Relaxed point defects in As4S29 (P1)

Each is one defect in a periodic cell, named by the atoms that it adds and removes. Nearby atoms may have rearranged, and its site needn't be the most stable one. Unless it was free, the lattice is the bulk crystal's, which may come from another functional.

P in place of one S atom (As8PS57, charge -1), loosely relaxed in r2SCAN+rVV10:
66
Lattice="-6.1508 2.4137 -8.7052 0.3656 -12.6114 -0.0451 -9.5556 -3.4373 9.2472" pbc="T T T"
As -5.054 -8.516 -7.428
S -7.113 -4.701 -6.831
S -6.339 -10.025 -6.358
P -5.803 -3.167 -5.906
S -9.275 -11.421 -5.057
S -9.725 -9.428 -4.913
S -7.1 -1.887 -4.784
S -4.765 -4.365 -4.491
S -8.976 -2.702 -4.518
S -5.614 -6.246 -4.342
S -3.932 -0.2 -3.792
S -8.724 -5.77 -3.25
S -1.931 -8.294 -3.127
S -4.878 -11.582 -2.87
S -9.774 -8.957 -2.926
S -9.007 -3.784 -2.784
S -6.82 -6.308 -2.696
S -11.72 -8.951 -2.288
S -3.749 -8.578 -2.239
As -8.222 -0.144 -1.634
S -3.802 -10.441 -1.417
S -12.08 -10.736 -1.35
As -6.21 -1.496 -0.799
S -4.063 -5.179 -0.74
S -2.158 -0.835 -0.69
S -9.926 -1.204 -0.624
S -7.606 -10.887 -0.478
As -14.181 -1.995 -0.522
S -11.649 -5.459 -0.288
S -2.183 -4.687 -0.064
S -8.821 -7.211 0.028
S -0.932 -6.31 -0.013
S -9.738 -5.428 0.446
S -7.277 -2.988 0.492
S -5.007 -12.679 0.667
S -5.51 -7.798 0.814
S -15.097 -3.55 0.803
S -12.925 -13.142 0.879
S -5.202 -5.756 0.869
S -13.232 -8.104 1.011
S -2.558 -9.349 1.073
S -12.911 -6.087 1.209
As -1.232 -1.632 1.206
As -9.161 -2.066 1.308
S -10.381 -9.785 1.418
As -6.685 -11.441 1.514
S -8.917 -8.388 1.712
S -4.22 -8.811 2.057
S -12.066 -9.101 2.374
S -8.125 -12.904 2.489
S -7.509 -5.529 3.228
S -5.227 -2.276 3.425
S -12.957 -2.753 3.671
S -10.943 -14.188 3.932
S -11.585 -12.245 4.139
S -10.669 -5.671 4.314
S -8.964 -4.526 4.272
S -6.251 -6.435 4.574
S -6.748 -8.417 4.734
S -5.782 -3.017 5.254
S -9.946 -8.591 5.729
S -6.85 -14.387 6.003
S -10.699 -6.711 6.079
S -7.997 -8.633 6.356
As -10.136 -3.131 7.456
S -9.496 -13.864 8.589

P in place of one S atom (As8PS57, charge +1), loosely relaxed in r2SCAN+rVV10:
66
Lattice="-6.1508 2.4137 -8.7052 0.3656 -12.6114 -0.0451 -9.5556 -3.4373 9.2472" pbc="T T T"
S -7.193 -5.702 -7.349
As -6.981 1.058 -7.325
P -5.191 -9.66 -6.815
S -5.976 -2.678 -5.723
S -9.221 -11.375 -5.096
S -7.448 -1.69 -4.688
S -9.105 -2.892 -4.563
S -4.666 -3.501 -4.37
S -5.105 -5.491 -4.165
S -4.182 -0.13 -3.667
S -2.167 -8.313 -3.351
S -8.265 -5.747 -3.116
S -5.285 -11.471 -3.049
S -9.766 -8.889 -2.949
S -9.051 -3.884 -2.769
S -4.113 -8.405 -2.72
S -6.314 -5.722 -2.517
S -11.661 -9.023 -2.189
S -4.413 -10.167 -1.725
As -8.519 -0.249 -1.508
S -11.839 -10.854 -1.299
As -6.384 -1.492 -0.815
As -14.287 -1.979 -0.727
S -3.794 -5.144 -0.495
S -10.071 -1.424 -0.385
S -7.92 -11.006 -0.333
S -0.972 -6.899 -0.32
S -2.132 -0.584 -0.264
S -11.719 -5.577 -0.219
S -8.841 -7.258 0.091
S -1.856 -5.119 0.168
S -9.788 -5.476 0.455
S -7.257 -3.064 0.512
S -5.148 -12.633 0.6
S -15.033 -3.501 0.702
S -5.411 -7.72 0.921
S -13.193 -13.16 0.963
As -14.641 -11.197 1.045
S -2.583 -9.458 1.138
S -5.011 -5.714 1.053
S -13.271 -8.139 1.286
S -12.939 -6.119 1.34
As -9.122 -2.255 1.481
As -6.831 -11.504 1.585
S -10.39 -9.773 1.641
S -8.908 -8.373 1.819
S -4.167 -8.723 2.207
S -8.091 -13.061 2.625
S -12.028 -9.049 2.647
S -7.502 -5.585 3.327
S -5.11 -2.334 3.425
S -13.083 -2.923 3.745
S -3.652 -11.829 3.776
S -11.053 -14.347 3.935
S -11.592 -12.366 3.957
S -10.69 -5.759 4.348
S -8.99 -4.608 4.343
S -6.281 -6.514 4.692
S -6.79 -8.496 4.824
S -5.565 -3.116 5.265
S -9.99 -8.684 5.786
S -6.632 -14.521 6.069
S -10.755 -6.804 6.112
S -8.049 -8.728 6.433
As -10.354 -3.309 7.328
S -9.489 -13.786 7.778

P in place of one S atom (As8PS57, atomic moments summing to 0.6 μB), loosely relaxed in r2SCAN+rVV10:
66
Lattice="-6.1508 2.4137 -8.7052 0.3656 -12.6114 -0.0451 -9.5556 -3.4373 9.2472" pbc="T T T"
As -5.009 -8.526 -7.428
S -7.029 -4.485 -6.871
S -6.324 -10.017 -6.36
P -5.804 -3.083 -5.85
S -9.278 -11.478 -5.032
S -9.708 -9.483 -4.882
S -7.175 -1.849 -4.752
S -4.793 -4.374 -4.484
S -9.001 -2.745 -4.48
S -5.684 -6.225 -4.396
S -3.907 -0.197 -3.87
S -8.775 -5.793 -3.204
S -1.944 -8.313 -3.115
S -4.932 -11.617 -2.974
S -9.738 -9.001 -2.897
S -6.853 -6.338 -2.724
S -9.015 -3.808 -2.729
S -11.683 -8.947 -2.263
S -3.821 -8.586 -2.349
S -3.956 -10.467 -1.57
As -8.28 -0.192 -1.624
S -12.076 -10.724 -1.326
S -4.05 -5.259 -0.797
As -6.246 -1.528 -0.806
S -2.149 -0.801 -0.684
S -9.947 -1.262 -0.57
S -7.65 -10.944 -0.457
As -14.181 -1.982 -0.537
S -11.62 -5.454 -0.287
S -2.215 -4.612 -0.152
S -0.865 -6.151 -0.078
S -8.806 -7.223 0.049
S -9.714 -5.434 0.455
S -7.261 -3.032 0.502
S -5.018 -12.705 0.643
S -5.51 -7.801 0.835
S -15.113 -3.525 0.799
S -12.897 -13.149 0.866
S -5.166 -5.798 0.853
S -13.205 -8.096 0.997
S -2.62 -9.448 1.231
S -12.883 -6.08 1.202
As -1.244 -1.618 1.213
As -9.137 -2.114 1.349
S -10.37 -9.796 1.428
As -6.685 -11.47 1.518
S -8.914 -8.396 1.736
S -4.159 -8.74 2.176
S -12.059 -9.104 2.368
S -8.091 -12.93 2.508
S -7.472 -5.528 3.23
S -5.241 -2.312 3.453
S -12.923 -2.712 3.623
S -10.905 -14.167 3.934
S -11.512 -12.216 4.139
S -10.639 -5.65 4.262
S -8.927 -4.517 4.263
S -6.235 -6.445 4.59
S -6.751 -8.422 4.758
S -5.815 -3.019 5.29
S -9.954 -8.569 5.7
S -6.861 -14.351 6.016
S -10.714 -6.685 6.027
S -8.017 -8.618 6.366
As -10.126 -3.098 7.46
S -9.481 -13.84 8.614
